Relaxed surfaces of SrAs2O4 (C2/m)

Miller indices refer to the conventional cell with roughly a = 18.9 Å, b = 4.0 Å, c = 6.3 Å, beta = 98.0°. A slab's termination, or an adsorbate's site, needn't be the most stable one. Unless it was free, the lattice is the bulk crystal's, which may come from another functional.

A (100) slab (8 As, 16 O and 4 Sr atoms), relaxed in r2SCAN+rVV10 with the first 12 atoms held:
28
Lattice="4.1198 0 0 0 6.4652 0 0 0 29.9695" pbc="T T F"
O 0 3.019 11.662
O 2.06 6.32 11.662
O 2.06 4.033 13.161
O 0 5.349 13.209
As 0 3.522 13.321
As 2.06 5.856 13.33
As 2.06 3.798 16.639
As 0 6.132 16.648
O 0 4.305 16.76
O 2.06 5.62 16.808
O 0 0.17 18.308
O 2.06 3.334 18.307
As 2.06 1.29 7.715
As 0 5.441 7.703
O 2.06 5.936 7.847
O 0 0.791 7.872
O 2.06 1.811 9.365
O 0 4.968 9.365
Sr 2.06 4.032 10.464
Sr 0 0.796 10.564
Sr 0 2.393 19.405
Sr 2.06 5.622 19.505
O 2.06 1.378 20.604
O 0 4.686 20.605
O 0 2.398 22.097
O 2.06 3.717 22.122
As 2.06 1.899 22.254
As 0 4.213 22.267

A (100) slab (12 As, 24 O and 6 Sr atoms), relaxed in r2SCAN+rVV10 with the first 14 atoms held:
42
Lattice="4.1198 0 0 0 6.4652 0 0 0 38.9087" pbc="T T F"
As 2.06 3.798 16.639
As 0 6.132 16.648
O 0 4.305 16.76
O 2.06 5.62 16.808
O 0 0.17 18.308
O 2.06 3.334 18.307
Sr 0 2.392 19.406
Sr 2.06 5.623 19.502
O 2.06 1.38 20.601
O 0 4.682 20.602
O 0 2.395 22.101
O 2.06 3.711 22.148
As 2.06 1.884 22.26
As 0 4.218 22.269
As 2.06 0.512 7.692
As 0 4.663 7.682
O 2.06 5.159 7.827
O 0 0.013 7.851
O 2.06 1.036 9.341
O 0 4.191 9.344
Sr 2.06 3.255 10.441
Sr 0 0.021 10.543
O 0 2.238 11.647
O 2.06 5.552 11.64
O 2.06 3.26 13.116
O 0 4.582 13.171
As 0 2.76 13.297
As 2.06 5.075 13.3
As 0 2.94 25.609
As 2.06 5.255 25.611
O 2.06 3.433 25.738
O 0 4.755 25.793
O 0 2.463 27.269
O 2.06 5.778 27.261
Sr 2.06 1.529 28.366
Sr 0 4.76 28.468
O 0 0.514 29.568
O 2.06 3.825 29.564
O 2.06 1.537 31.058
O 0 2.857 31.081
As 0 1.038 31.217
As 2.06 3.352 31.226
